Relaxed point defects in Al4C3 (R-3m)

Each is one defect in a periodic cell, named by the atoms that it adds and removes. Nearby atoms may have rearranged, and its site needn't be the most stable one. Unless it was free, the lattice is the bulk crystal's, which may come from another functional.

One C vacancy (Al36C26, charge -4), loosely relaxed in r2SCAN:
62
Lattice="-1.6686 4.8168 -8.3156 -3.3372 3.8535 8.3156 5.0058 8.6703 0" pbc="T T T"
C 0.004 5.784 -5.383
C 1.657 8.666 -5.408
C 3.32 11.532 -5.388
Al -1.675 4.812 -5.121
Al -0.001 7.703 -5.086
Al 1.666 10.592 -5.078
Al -0.003 5.779 -3.26
Al 3.343 11.565 -3.252
Al 1.675 14.454 -3.251
Al -1.665 8.67 -3.246
Al 1.67 8.668 -3.237
Al 0.002 11.561 -3.203
C -1.66 4.821 -2.91
C -3.305 7.705 -2.937
C 0.009 7.712 -2.916
C -1.664 10.599 -2.895
C 1.679 10.598 -2.876
C 0.007 13.493 -2.876
Al 0.001 1.711 -0.976
Al -1.683 4.81 -0.977
Al 1.687 4.812 -0.979
Al 0.002 7.726 -0.977
Al -3.54 7.823 -0.977
Al 3.543 7.826 -0.981
Al -1.72 10.566 -0.933
Al 1.741 10.559 -0.925
Al 0.004 13.562 -0.926
C -1.706 2.958 -0.005
C 1.704 2.964 -0.006
C 0.001 5.782 -0.03
C -1.59 8.666 -0.003
C 1.589 8.674 -0.007
C -0.003 11.558 0.021
C -1.704 14.378 -0.003
C 1.706 14.381 -0.002
Al -0.004 3.78 0.918
Al -1.743 6.782 0.917
Al 1.719 6.774 0.924
Al -3.545 9.514 0.973
Al 3.541 9.519 0.969
Al -0.003 9.614 0.968
Al -1.688 12.53 0.97
Al 1.682 12.529 0.969
Al -0.001 15.634 0.967
C -0.008 3.847 2.868
C -1.681 6.743 2.867
C 1.663 6.742 2.886
C -0.01 9.629 2.907
C 3.303 9.636 2.928
C 1.658 12.519 2.901
Al -1.677 2.887 3.243
Al -3.344 5.775 3.243
Al -0.004 5.78 3.194
Al -1.671 8.673 3.228
Al 1.664 8.671 3.237
Al 0.001 11.561 3.25
Al -1.667 6.749 5.069
Al 0 9.637 5.077
Al 1.674 12.529 5.114
C -3.322 5.81 5.379
C -1.659 8.675 5.399
C -0.006 11.556 5.374

One C vacancy (Al36C26, charge +2), loosely relaxed in r2SCAN:
62
Lattice="-1.6686 4.8168 -8.3156 -3.3372 3.8535 8.3156 5.0058 8.6703 0" pbc="T T T"
C -1.665 4.817 -8.253
Al -1.673 4.814 -5.407
C -0.012 5.773 -5.369
C 1.663 8.662 -5.394
C 3.334 11.558 -5.382
Al -0.009 7.73 -5.073
Al 1.642 10.587 -5.079
Al 0.048 5.806 -3.29
Al 3.343 11.508 -3.296
Al -0.01 11.554 -3.259
Al 1.625 14.48 -3.297
Al -1.672 8.683 -3.245
Al 1.683 8.664 -3.246
C -3.319 7.702 -2.9
C -0.013 7.706 -2.895
C -1.659 10.601 -2.908
C 1.672 10.624 -2.91
C 0.025 13.475 -2.912
Al 0.011 1.933 -0.974
Al -1.669 4.815 -0.961
Al 1.676 4.807 -0.975
Al -3.324 7.711 -0.974
Al -0.004 7.716 -0.975
Al 3.342 7.709 -0.98
Al -1.655 10.604 -0.995
Al 1.653 10.609 -0.992
Al 0.003 13.466 -0.994
C -1.673 2.901 -0.006
C -3.329 5.768 -0.009
C -0.008 5.774 -0.021
C -1.67 8.678 0.017
C 1.667 8.682 0.014
C -3.33 11.553 0.017
C 0.001 11.56 0.006
C -1.658 14.442 0.013
Al 0.001 3.859 1
Al -1.663 6.739 0.999
Al 1.673 6.745 0.987
Al -0.006 9.641 1.004
Al 3.291 9.649 0.976
Al -3.294 9.657 0.989
Al -1.663 12.513 1.003
Al 1.658 12.517 0.999
Al -0.009 15.366 0.975
C -0.01 3.853 2.91
C -1.674 6.736 2.909
C 1.653 6.735 2.898
C -0.011 9.633 2.921
C 3.333 9.632 2.934
C 1.659 12.519 2.915
Al -1.667 2.915 3.244
Al -3.314 5.769 3.243
Al -0.004 5.778 3.241
Al -1.653 8.65 3.243
Al 1.647 8.652 3.238
Al 0.001 11.56 3.253
Al -1.658 6.733 5.07
Al 0.002 9.646 5.071
Al 1.669 12.523 5.076
C -3.33 5.796 5.416
C -1.674 8.658 5.42
C 0.014 11.566 5.423

One C vacancy (Al36C26, charge +1, atomic moments summing to 0.3 μB), relaxed in r2SCAN:
62
Lattice="-1.6686 4.8168 -8.3156 -3.3372 3.8535 8.3156 5.0058 8.6703 0" pbc="T T T"
C -1.667 4.816 -8.293
C 0 7.709 -8.311
C -0.003 5.778 -5.411
C 1.661 8.664 -5.397
C 3.329 11.546 -5.409
Al -1.676 4.813 -5.303
Al -0.005 7.716 -5.077
Al 1.655 10.59 -5.074
Al -0.035 5.758 -3.308
Al -0.003 11.559 -3.256
Al 3.343 11.596 -3.308
Al 1.701 14.437 -3.31
Al -1.672 8.675 -3.246
Al 1.677 8.664 -3.245
C -3.315 7.681 -2.911
C -0.017 7.681 -2.905
C -1.659 10.601 -2.905
C 1.688 10.636 -2.909
C 0.044 13.484 -2.911
Al -0.01 1.951 -0.986
Al 1.654 4.823 -0.982
Al -3.32 7.684 -0.987
Al -0.001 7.69 -0.981
Al 3.337 7.705 -0.985
Al -1.654 10.604 -0.99
Al 1.674 10.619 -0.99
Al 0.023 13.479 -0.991
Al -1.646 4.826 -0.934
C -1.667 2.885 0.024
C -3.338 5.781 0.021
C 0.016 5.787 0.042
C -1.666 8.667 0.004
C 1.666 8.672 0
C 0.005 11.562 0.007
C -1.667 14.446 -0.001
Al 0.005 3.854 1.01
Al -1.665 6.746 1.01
Al 1.67 6.743 1.001
Al -3.317 9.643 0.966
Al 0.003 9.631 0.997
Al 3.304 9.639 0.974
Al -1.668 12.526 0.996
Al 1.663 12.52 1.01
Al -0.011 15.381 0.974
C -0.01 3.85 2.919
C -1.676 6.737 2.918
C 1.66 6.739 2.914
C -0.01 9.63 2.918
C 3.319 9.634 2.907
C 1.66 12.52 2.925
Al -1.671 2.9 3.244
Al -3.33 5.773 3.244
Al -0.001 5.779 3.242
Al -1.663 8.66 3.239
Al 1.655 8.662 3.242
Al 0 11.559 3.254
Al -1.665 6.738 5.07
Al -0.001 9.641 5.072
Al 1.672 12.525 5.078
C -3.346 5.81 5.405
C -1.698 8.667 5.41
C 0.011 11.564 5.416

One Al vacancy (Al35C27, charge -2, atomic moments summing to 0.5 μB), loosely relaxed in r2SCAN:
62
Lattice="-1.6686 4.8168 -8.3156 -3.3372 3.8535 8.3156 5.0058 8.6703 0" pbc="T T T"
C 0.003 5.784 -5.448
C 1.66 8.673 -5.412
C 3.32 11.562 -5.383
Al -1.659 4.824 -5.141
Al -0.015 7.714 -5.109
Al 1.672 10.601 -5.034
Al -0.001 5.78 -3.233
Al -1.67 8.671 -3.246
Al 1.67 8.664 -3.244
Al 0.005 11.564 -3.223
Al 3.34 11.578 -3.194
Al 1.685 14.445 -3.193
C -1.657 4.823 -3.035
C -3.33 7.715 -2.897
C 0.007 7.711 -2.906
C -1.661 10.601 -2.922
C 1.681 10.592 -2.882
C 0.002 13.499 -2.882
Al -0.044 1.955 -0.961
Al 1.623 4.852 -0.964
Al -3.336 7.656 -0.961
Al 0.008 7.652 -0.965
Al 3.344 7.711 -0.975
Al -1.66 10.602 -1.004
Al 1.72 10.613 -0.953
Al 0.039 13.524 -0.952
C 3.335 5.79 0.01
C -1.664 8.679 -0.019
C 1.675 8.664 0.009
C 5 8.667 0.004
C -0.007 11.557 -0.01
C 0.118 5.848 0.089
C 3.342 11.423 0.085
C 1.551 14.524 0.085
Al -0.135 3.929 0.897
Al -1.671 6.594 0.898
Al -3.335 9.636 0.945
Al 1.785 12.592 0.905
Al 1.682 6.752 1.025
Al 0 9.624 0.972
Al 3.335 9.615 1.009
Al -1.678 12.53 0.972
Al -0.018 15.423 1.009
C -0.021 3.855 2.867
C -1.679 6.729 2.869
C -0.004 9.628 2.903
C 3.328 9.621 2.932
C 1.668 12.526 2.875
C 1.675 6.75 2.951
Al -1.671 2.882 3.233
Al -3.346 5.784 3.233
Al 0.003 5.783 3.231
Al -1.671 8.656 3.207
Al 0.009 11.567 3.212
Al 1.673 8.674 3.282
Al -1.668 6.743 5.07
Al -0.005 9.639 5.072
Al 1.675 12.528 5.067
C -3.326 5.782 5.419
C -1.661 8.674 5.41
C 0.011 11.566 5.411
C -1.659 6.745 8.297

One interstitial C atom (Al36C28, charge +2), loosely relaxed in r2SCAN:
64
Lattice="-1.6686 4.8168 -8.3156 -3.3372 3.8535 8.3156 5.0058 8.6703 0" pbc="T T T"
C -0.023 5.811 -5.427
C 1.639 8.653 -5.416
C 3.34 11.558 -5.42
Al -1.674 4.8 -5.13
Al -0.073 7.755 -5.128
Al 1.693 10.6 -5.126
Al -0.101 5.849 -3.361
Al -1.763 8.724 -3.263
Al 1.583 8.72 -3.35
Al 0.026 11.543 -3.278
Al 3.331 11.575 -3.275
Al 1.69 14.446 -3.281
C -0.07 7.767 -2.966
C -1.645 4.821 -2.924
C -3.403 7.702 -2.922
C 1.697 10.586 -2.927
C -1.684 10.667 -2.913
C 0.079 13.448 -2.918
C 2.023 6.518 -2.337
Al 0.189 7.589 -1.069
Al 0 1.945 -1.008
Al -1.673 4.829 -1.006
Al -3.34 7.716 -0.999
Al -1.671 10.606 -0.994
Al 1.687 10.604 -1.009
Al 0.007 13.479 -0.997
Al 1.661 4.9 -0.904
Al 3.273 7.649 -0.875
C 1.643 2.924 -0.011
C -3.326 5.777 0.001
C -0.013 5.779 0.016
C -1.695 8.688 0.004
C 1.687 8.664 0.016
C 4.988 8.667 -0.025
C -0.001 11.549 0.005
C 3.324 11.57 -0.012
C -1.631 14.415 0.075
Al 0.01 9.576 0.889
Al -0.05 3.861 0.981
Al 1.65 6.71 1.021
Al -1.672 6.771 0.963
Al -3.363 9.649 0.954
Al 3.359 9.664 0.961
Al -1.684 12.523 0.971
Al 1.669 12.534 0.978
Al 0.029 15.388 0.985
C 0.046 9.587 2.824
C -0.073 3.887 2.897
C 1.668 6.702 2.909
C -1.694 6.787 2.919
C 3.358 9.644 2.874
C 1.611 12.515 2.924
Al -0.036 11.526 3.03
Al 1.766 8.612 3.09
Al -1.677 8.715 3.065
Al -1.706 2.889 3.235
Al -3.342 5.784 3.242
Al -0.024 5.806 3.234
Al 0.208 9.513 4.795
Al -1.681 6.802 5.033
Al 1.597 12.497 5.041
C -3.341 5.789 5.39
C -1.59 8.965 5.424
C -0.216 11.329 5.464

One interstitial C atom (Al36C28, charge +4), loosely relaxed in r2SCAN:
64
Lattice="-1.6686 4.8168 -8.3156 -3.3372 3.8535 8.3156 5.0058 8.6703 0" pbc="T T T"
C 1.669 10.592 -8.295
C -0.032 5.764 -5.465
C 1.656 8.694 -5.427
C 3.339 11.553 -5.44
Al 0.013 7.697 -5.292
Al -1.722 4.786 -5.191
Al 1.671 10.655 -5.178
Al -0.15 5.693 -3.416
Al 1.66 8.858 -3.399
Al -1.704 8.695 -3.296
Al 0.026 11.575 -3.279
Al 3.324 11.579 -3.291
Al 1.678 14.429 -3.29
C -1.695 4.8 -2.92
C -3.33 7.687 -2.917
C -1.636 10.616 -2.899
C 1.681 10.654 -2.91
C 0.058 13.467 -2.91
C 1.688 6.751 -2.753
C 0.353 7.502 -2.83
Al -0.026 1.954 -1.004
Al -1.678 4.811 -1.004
Al -3.328 7.671 -1.001
Al -1.641 10.612 -0.977
Al 1.675 10.621 -0.999
Al 0.026 13.481 -0.999
Al 1.651 4.837 -0.874
Al 0.009 7.682 -0.876
Al 3.312 7.692 -0.872
C -1.674 2.905 0.015
C 1.66 2.912 0
C -3.326 5.767 0.016
C -0.021 5.769 0.045
C -1.653 8.651 -0.001
C 1.664 8.673 0.02
C 0.004 11.563 0.027
Al -3.373 9.614 0.906
Al -0.05 3.855 1.005
Al -1.692 6.7 1.005
Al 1.651 6.733 1.013
Al 0.041 9.634 0.957
Al 3.321 9.669 0.972
Al 1.672 12.526 0.997
Al -1.649 12.56 0.958
Al 0.024 15.383 0.971
C 1.657 6.737 2.904
C 0.014 9.612 2.888
C 3.33 9.641 2.877
C 0.001 3.844 2.953
C -1.676 6.752 2.953
Al -1.671 8.688 3.021
C 1.638 12.507 2.952
Al 1.721 8.643 3.138
Al -0.028 11.544 3.051
Al -1.678 2.869 3.237
Al -3.359 5.783 3.236
Al 0.018 5.791 3.229
Al 0.16 9.531 4.916
Al -1.664 6.705 5.02
Al 1.681 12.53 5.032
C -3.348 5.795 5.396
C -1.669 9.074 5.486
C -0.33 11.369 5.476
C 1.647 12.514 8.267

One interstitial C atom (Al36C28, charge -2), loosely relaxed in r2SCAN:
64
Lattice="-1.6686 4.8168 -8.3156 -3.3372 3.8535 8.3156 5.0058 8.6703 0" pbc="T T T"
C 3.309 13.471 -8.277
C -0.034 5.763 -5.387
C 3.312 11.541 -5.395
C 1.563 8.677 -5.323
Al -1.699 4.801 -5.071
Al -0.065 7.697 -5.013
Al 1.595 10.613 -4.995
Al 1.688 8.626 -3.294
Al 3.349 11.543 -3.275
Al 1.658 14.472 -3.276
Al -0.023 5.768 -3.217
Al -1.708 8.685 -3.208
C 1.721 10.563 -2.965
C -0.004 13.552 -2.966
C -1.687 4.807 -2.9
C -3.379 7.725 -2.916
C -0.029 7.698 -2.891
C -1.66 10.6 -2.787
Al 0.048 11.591 -2.741
Al 1.817 10.549 -1.063
Al 0.029 13.648 -1.065
Al -0.016 1.924 -0.983
Al -1.671 4.819 -0.983
Al 1.643 4.785 -0.989
Al -3.349 7.695 -0.985
Al -0.041 7.702 -0.989
Al 3.314 7.694 -0.929
Al -1.658 10.602 -0.814
C 0.394 11.797 -0.61
C -1.608 2.86 0.019
C 1.554 2.892 0.008
C -3.329 5.848 0.014
C -0.026 5.767 -0.008
C -1.731 8.575 0.013
C 1.626 8.682 0.014
C -1.68 14.41 0.016
C -0.45 11.295 0.642
Al 1.609 12.496 0.842
Al -0.036 3.827 1.012
Al -1.713 6.729 1.014
Al 1.635 6.727 0.96
Al -3.384 9.602 1.011
Al 3.308 9.639 1.02
Al -0.012 15.39 1.019
Al -0.084 9.444 1.092
Al -1.873 12.545 1.09
C 1.649 6.735 2.833
Al -0.104 11.5 2.759
C 1.605 12.492 2.814
C -0.049 3.869 2.942
C -1.681 6.697 2.944
C 3.305 9.626 2.92
C -0.05 9.541 2.994
Al -1.717 2.903 3.233
Al -3.352 5.736 3.236
Al 0.052 5.811 3.328
Al -1.712 8.62 3.305
Al 1.644 8.602 3.321
Al -0.031 9.676 5.022
Al 1.559 12.463 5.016
Al -1.675 6.702 5.111
C -3.343 5.735 5.402
C -1.69 8.649 5.425
C -0.036 11.54 5.515

One interstitial C atom (Al36C28, charge -4), loosely relaxed in r2SCAN:
64
Lattice="-1.6686 4.8168 -8.3156 -3.3372 3.8535 8.3156 5.0058 8.6703 0" pbc="T T T"
C 1.666 10.501 -8.184
C -1.53 4.895 -7.806
Al -1.618 4.845 -5.516
C 0.054 5.812 -5.384
C 1.655 8.666 -5.418
C 3.294 11.559 -5.423
Al -0.019 7.716 -5.091
Al 1.648 10.595 -5.1
Al -0.029 5.763 -3.313
Al 1.635 8.673 -3.334
Al -0.03 11.542 -3.272
Al 3.328 11.63 -3.33
Al 1.725 14.407 -3.329
Al -1.688 8.645 -3.233
C -3.315 7.678 -3.03
C -0.02 7.717 -2.944
C -1.693 10.581 -2.94
C 1.672 10.597 -2.93
C 0.003 13.486 -2.93
C -1.655 4.822 -2.848
Al -0.378 1.396 -1.174
Al -3.991 7.645 -1.174
Al 2.687 7.333 -1.06
Al -1.689 4.803 -0.96
Al 1.633 4.939 -1.004
Al 0.089 7.617 -1.006
Al 1.649 10.537 -0.993
Al -1.695 10.58 -0.995
Al -0.061 13.496 -0.994
C -0.021 11.546 -0.051
C 1.568 14.454 -0.051
C -1.6 8.715 0.02
C 3.289 11.474 -0.05
C -3.267 11.593 0.016
C -0.123 5.706 0.061
C 1.589 8.714 0.132
Al -0.004 3.708 0.869
Al -1.797 6.817 0.868
Al 1.627 12.5 0.899
Al 1.526 6.664 1.004
Al 3.276 9.541 0.962
Al -0.023 9.612 0.97
Al -3.238 9.691 0.963
Al -1.701 12.513 0.97
Al -0.114 15.406 0.961
C -0.013 3.822 2.815
C -1.702 6.751 2.814
C 1.677 12.531 2.811
C 1.616 6.715 2.914
C -0.01 9.627 2.898
C 3.315 9.599 2.893
Al -1.655 2.86 3.177
Al -0.069 5.741 3.184
Al -3.356 5.808 3.177
Al -1.669 8.651 3.222
Al 1.657 8.654 3.216
Al 0.013 11.569 3.198
Al 1.724 12.557 4.914
Al -0.013 9.604 4.983
Al -1.699 6.742 5.083
C -3.348 5.814 5.286
C -0.007 11.556 5.27
C -1.668 8.649 5.373
C 0.812 12.033 6.564

One interstitial C atom (Al36C28, charge +1, atomic moments summing to 0.6 μB), loosely relaxed in r2SCAN:
64
Lattice="-1.6686 4.8168 -8.3156 -3.3372 3.8535 8.3156 5.0058 8.6703 0" pbc="T T T"
C -0.045 5.823 -5.441
C 1.622 8.65 -5.431
C 3.339 11.559 -5.413
Al -1.68 4.806 -5.12
Al -0.095 7.763 -5.123
Al 1.69 10.59 -5.127
Al -0.091 5.858 -3.362
Al 1.576 8.694 -3.357
Al -1.775 8.735 -3.263
Al 0.021 11.539 -3.275
Al 3.327 11.573 -3.274
Al 1.684 14.454 -3.277
C -0.119 7.785 -3.001
C -1.654 4.825 -2.929
C -3.404 7.709 -2.922
C 1.691 10.578 -2.932
C -1.694 10.671 -2.92
C 0.072 13.449 -2.915
C 2.06 6.527 -2.271
Al 0.298 7.531 -1.144
Al 0.004 1.947 -1.007
Al -1.669 4.835 -1.01
Al -3.332 7.726 -0.999
Al -1.674 10.591 -1
Al 1.685 10.591 -1.014
Al 0.02 13.471 -0.991
Al 1.712 4.908 -0.926
Al 3.288 7.605 -0.907
C 1.648 2.924 -0.022
C -3.315 5.775 0
C 0.007 5.782 0.004
C -1.719 8.706 0.013
C 1.696 8.653 0.012
C 0.005 11.537 -0.009
C 3.325 11.566 -0.021
C -1.594 14.4 0.1
Al -0.005 9.563 0.892
Al 3.36 9.642 0.95
Al -0.038 3.872 0.964
Al 1.658 6.711 1.023
Al -1.653 6.795 0.955
Al -3.369 9.654 0.954
Al -1.671 12.507 0.97
Al 1.666 12.519 0.983
Al 0.041 15.383 0.992
C 0.03 9.59 2.836
C -0.093 3.901 2.876
C 1.666 6.707 2.911
C -1.7 6.798 2.913
C 3.346 9.644 2.87
C 1.6 12.517 2.925
Al 1.748 8.622 3.107
Al -1.702 8.729 3.103
Al -0.051 11.53 3.104
Al -1.716 2.895 3.232
Al -0.036 5.816 3.239
Al -3.336 5.784 3.255
Al 0.181 9.512 4.832
Al -1.679 6.836 5.061
Al 1.586 12.491 5.068
C -3.337 5.794 5.392
C -1.624 8.932 5.407
C -0.174 11.381 5.419
C 1.652 12.516 8.289

One interstitial C atom (Al36C28, charge +3, atomic moments summing to 0.5 μB), loosely relaxed in r2SCAN:
64
Lattice="-1.6686 4.8168 -8.3156 -3.3372 3.8535 8.3156 5.0058 8.6703 0" pbc="T T T"
C 1.673 10.591 -8.295
C -0.03 5.764 -5.458
C 1.657 8.691 -5.436
C 3.341 11.551 -5.442
Al -1.719 4.788 -5.184
Al 0.012 7.696 -5.237
Al 1.671 10.649 -5.176
Al -0.133 5.704 -3.419
Al 1.662 8.834 -3.409
Al -1.669 8.674 -3.283
Al 0.023 11.573 -3.28
Al 3.325 11.575 -3.289
Al 1.676 14.432 -3.289
C -1.689 4.804 -2.923
C 0.291 7.539 -2.861
C -3.328 7.691 -2.921
C -1.639 10.613 -2.903
C 1.681 10.642 -2.918
C 0.047 13.472 -2.918
C 1.683 6.747 -2.627
Al -0.015 1.948 -1.005
Al -1.671 4.815 -1.003
Al -3.326 7.682 -1.003
Al -1.65 10.608 -0.984
Al 1.673 10.614 -1.004
Al 0.017 13.482 -1.004
Al 1.655 4.867 -0.907
Al 0.036 7.671 -0.908
Al 3.288 7.679 -0.902
C -1.674 2.902 0.005
C 1.658 2.907 -0.005
C -3.329 5.77 0.005
C -0.018 5.77 0.042
C -1.658 8.653 -0.005
C 1.665 8.677 0.02
C 0.002 11.562 0.014
Al -3.367 9.618 0.922
Al -0.033 3.849 1
Al -1.689 6.718 1
Al 1.649 6.732 1.012
Al 0.024 9.63 0.951
Al 3.329 9.661 0.964
Al -1.66 12.546 0.952
Al 1.673 12.526 0.994
Al 0.02 15.393 0.965
C 0.002 3.843 2.944
C 1.652 6.735 2.904
C -1.678 6.754 2.943
C 0.012 9.615 2.878
C 3.33 9.643 2.873
C 1.641 12.509 2.943
Al 1.716 8.646 3.138
Al -1.672 8.687 3.076
Al -0.025 11.546 3.099
Al -1.676 2.88 3.241
Al -3.349 5.78 3.242
Al 0.005 5.784 3.243
Al 0.141 9.545 4.905
Al -1.665 6.747 5.033
Al 1.656 12.516 5.047
C -3.344 5.794 5.393
C -1.667 9.001 5.454
C -0.276 11.399 5.452
C 1.654 12.516 8.274

One interstitial C atom (Al36C28, charge -3, atomic moments summing to 0.3 μB), loosely relaxed in r2SCAN:
64
Lattice="-1.6686 4.8168 -8.3156 -3.3372 3.8535 8.3156 5.0058 8.6703 0" pbc="T T T"
C 1.616 10.521 -8.234
C -1.523 4.898 -7.803
Al -1.616 4.846 -5.498
C 0.059 5.816 -5.381
C 1.657 8.672 -5.419
C 3.291 11.557 -5.431
Al -0.013 7.717 -5.09
Al 1.646 10.601 -5.095
Al -0.025 5.766 -3.303
Al -1.688 8.644 -3.25
Al 1.634 8.684 -3.324
Al -0.031 11.541 -3.271
Al 3.329 11.631 -3.332
Al 1.727 14.407 -3.332
C -3.308 7.674 -3.032
C -1.652 4.824 -2.859
C -0.012 7.718 -2.93
C -1.695 10.581 -2.944
C 1.671 10.603 -2.932
C 0.009 13.483 -2.932
Al -0.362 1.407 -1.176
Al -3.973 7.651 -1.179
Al 2.73 7.357 -1.054
Al -1.691 4.803 -0.974
Al 1.637 4.813 -0.996
Al -0.019 7.682 -0.996
Al -1.7 10.578 -1.004
Al 1.658 10.556 -1.004
Al -0.039 13.495 -1.005
C -0.088 5.727 0.016
C -1.605 8.718 0.017
C -0.021 11.548 -0.041
C 3.284 11.482 -0.04
C -3.267 11.588 0.014
C 1.573 14.446 -0.041
C 1.579 8.661 0.083
Al -0.009 3.698 0.88
Al -1.809 6.817 0.879
Al 1.624 12.498 0.914
Al 1.504 6.651 1.017
Al 3.287 9.532 0.958
Al -0.024 9.611 0.974
Al -3.237 9.691 0.971
Al -1.702 12.515 0.973
Al -0.115 15.421 0.957
C -0.012 3.824 2.819
C -1.702 6.751 2.817
C 1.669 12.526 2.826
C 1.615 6.714 2.917
C -0.003 9.625 2.898
C 3.312 9.597 2.886
Al -1.659 2.855 3.179
Al -0.067 5.742 3.194
Al -3.362 5.807 3.178
Al 1.661 8.649 3.221
Al -1.666 8.656 3.225
Al 0.006 11.564 3.201
Al 1.735 12.562 4.913
Al -0.004 9.596 4.992
Al -1.7 6.742 5.066
C -3.348 5.82 5.285
C -0.022 11.547 5.302
C -1.664 8.654 5.386
C 0.842 12.048 6.563

One interstitial Al atom (Al37C27, charge +3), loosely relaxed in r2SCAN:
64
Lattice="-1.6686 4.8168 -8.3156 -3.3372 3.8535 8.3156 5.0058 8.6703 0" pbc="T T T"
C 0.069 5.805 -5.488
C 1.66 8.556 -5.489
C 3.334 11.532 -5.426
Al -1.663 4.803 -5.088
Al 1.664 10.569 -5.071
Al -0.144 7.781 -4.939
Al -0.004 11.539 -3.263
Al 3.341 11.55 -3.286
Al 1.677 14.433 -3.286
Al 0.004 5.765 -3.189
Al -1.716 8.686 -3.178
Al 1.671 8.65 -3.136
C -1.651 4.808 -2.953
C 1.68 10.579 -2.957
C 0.007 13.476 -2.957
C -3.328 7.675 -2.91
C -0.01 7.701 -2.922
C -1.649 10.589 -2.887
Al -0.052 1.953 -1.017
Al -1.671 4.797 -1.021
Al 1.621 4.793 -1.01
Al -3.328 7.621 -1.016
Al -0.026 7.654 -1.01
Al 3.356 7.699 -0.985
Al -1.646 10.591 -0.97
Al 1.706 10.631 -1.042
Al 0.069 13.473 -1.043
C 1.699 8.633 -0.062
C -0.004 5.761 -0.037
C -1.665 8.656 0.003
C -3.332 11.544 0.004
C 3.328 11.55 -0.025
C 0.015 11.554 -0.015
C 1.671 14.422 -0.024
Al -3.507 9.518 0.86
Al 0.175 9.524 0.867
Al -1.654 12.701 0.869
Al -0.021 3.842 0.992
Al -1.673 6.707 0.992
Al 1.65 6.714 0.976
Al 3.324 9.63 0.981
Al 1.671 12.507 0.995
Al 0.004 15.379 0.98
Al -1.681 10.574 2.163
C -0.088 9.659 2.822
C -0.057 3.859 2.901
C -1.678 6.67 2.901
C 1.646 6.714 2.888
C 3.325 9.621 2.89
C 1.692 12.521 2.908
Al 1.657 8.653 3.245
Al -1.676 2.88 3.254
Al -3.335 5.754 3.253
Al -0.012 5.757 3.257
Al -1.658 8.486 3.376
Al 0.127 11.613 3.389
Al -1.663 6.668 5.137
Al 1.717 12.533 5.138
Al 0 9.618 5.185
C -3.343 5.776 5.405
C -1.662 8.636 5.392
C 0.024 11.555 5.408
C -0.002 9.648 8.251
C 1.634 12.487 8.277

One interstitial Al atom (Al37C27, charge +2, atomic moments summing to 0.3 μB), loosely relaxed in r2SCAN:
64
Lattice="-1.6686 4.8168 -8.3156 -3.3372 3.8535 8.3156 5.0058 8.6703 0" pbc="T T T"
C 0.061 5.8 -5.477
C 1.66 8.569 -5.473
C 3.333 11.533 -5.429
Al -1.661 4.804 -5.098
Al 1.662 10.565 -5.071
Al -0.142 7.785 -4.937
Al 3.339 11.55 -3.289
Al 1.676 14.43 -3.289
Al 0 5.764 -3.201
Al -1.716 8.684 -3.165
Al -0.003 11.54 -3.248
Al 1.671 8.655 -3.137
C 1.682 10.581 -2.958
C 0.01 13.477 -2.958
C -1.655 4.806 -2.944
C -3.332 7.673 -2.915
C -0.007 7.7 -2.925
C -1.649 10.589 -2.865
Al -0.05 1.972 -1.016
Al -1.675 4.794 -1.01
Al 1.609 4.786 -1.01
Al -3.307 7.613 -1.015
Al -0.039 7.646 -1.011
Al 3.356 7.7 -0.972
Al 1.703 10.651 -1.043
Al 0.081 13.463 -1.043
Al -1.652 10.589 -0.929
C 1.613 2.9 -0.056
C -1.673 8.593 -0.055
C 1.685 8.647 -0.059
C 0.053 11.575 -0.061
C 0.001 5.764 -0.026
C 3.331 11.55 -0.016
C 1.674 14.421 -0.017
Al -3.452 9.55 0.844
Al 0.121 9.552 0.861
Al -1.664 12.642 0.859
Al -0.012 3.842 0.986
Al -1.67 6.713 0.986
Al 1.646 6.713 0.973
Al 3.325 9.633 0.972
Al 1.667 12.505 0.986
Al 0.008 15.378 0.972
Al -1.674 10.577 2.196
C -0.077 9.652 2.844
C -0.057 3.861 2.903
C -1.677 6.667 2.903
C 1.646 6.715 2.89
C 3.325 9.62 2.886
C 1.694 12.522 2.902
Al 1.654 8.655 3.245
Al -1.676 2.879 3.253
Al -3.336 5.753 3.253
Al -0.01 5.758 3.268
Al -1.656 8.483 3.379
Al 0.131 11.618 3.397
Al -1.664 6.67 5.15
Al 1.715 12.532 5.143
Al 0.005 9.616 5.181
C -3.347 5.773 5.4
C -1.662 8.64 5.391
C 0.024 11.555 5.415
C 0.005 9.633 8.258
C 1.648 12.491 8.284

C in place of one Al atom (Al35C28, charge +1), loosely relaxed in r2SCAN:
63
Lattice="-1.6686 4.8168 -8.3156 -3.3372 3.8535 8.3156 5.0058 8.6703 0" pbc="T T T"
C -1.674 4.814 -5.387
C -0.347 5.582 -5.428
C 1.647 8.672 -5.419
C 3.319 11.948 -5.415
C 1.995 14.244 -5.415
Al -0.057 7.662 -5.051
Al 1.673 10.675 -5.052
Al 1.667 8.678 -3.274
Al -0.093 5.726 -3.174
Al -1.665 8.678 -3.246
Al 0.001 11.561 -3.238
Al 3.34 11.682 -3.193
Al 1.776 14.391 -3.193
C -3.324 7.682 -2.95
C 0.01 7.684 -2.93
C -1.657 10.601 -2.897
C 1.706 10.618 -2.937
C 0.037 13.507 -2.936
C -1.658 4.821 -2.656
Al -0.015 1.944 -1.033
Al 1.652 4.838 -1
Al -3.328 7.684 -1.033
Al 0.012 7.681 -1.001
Al 3.33 7.703 -1.034
Al -1.661 10.601 -0.986
Al 1.694 10.606 -1.008
Al 0.02 13.503 -1.007
Al -1.66 4.821 -0.817
C -1.681 8.671 0
C 1.682 8.675 -0.004
C -3.342 11.547 0.002
C 0.006 11.563 -0.016
C -1.658 14.459 -0.002
C 0.024 5.793 0.052
C 3.342 11.525 0.064
C 1.641 14.472 0.065
Al -3.397 9.598 0.923
Al 3.383 9.604 0.943
Al -0.002 15.468 0.943
Al 0.034 3.83 1.018
Al 1.664 6.741 1.006
Al -1.67 6.784 1.018
Al 0.009 9.625 0.974
Al -1.671 12.535 0.976
Al 1.629 12.501 1.007
C -0.004 3.86 2.921
C -1.666 6.739 2.921
C 1.655 6.738 2.916
C -0.011 9.616 2.895
C 1.66 12.52 2.913
Al 0.002 5.781 3.247
Al -0.01 11.555 3.249
Al -1.612 2.849 3.254
Al -3.344 5.847 3.254
Al -1.735 8.643 3.264
Al 1.736 8.636 3.264
Al 0.005 9.628 5.043
Al 1.673 12.525 5.044
Al -1.659 6.741 5.07
C -3.35 5.801 5.366
C -1.681 8.687 5.386
C 0.004 11.561 5.376
C 1.669 12.523 8.233
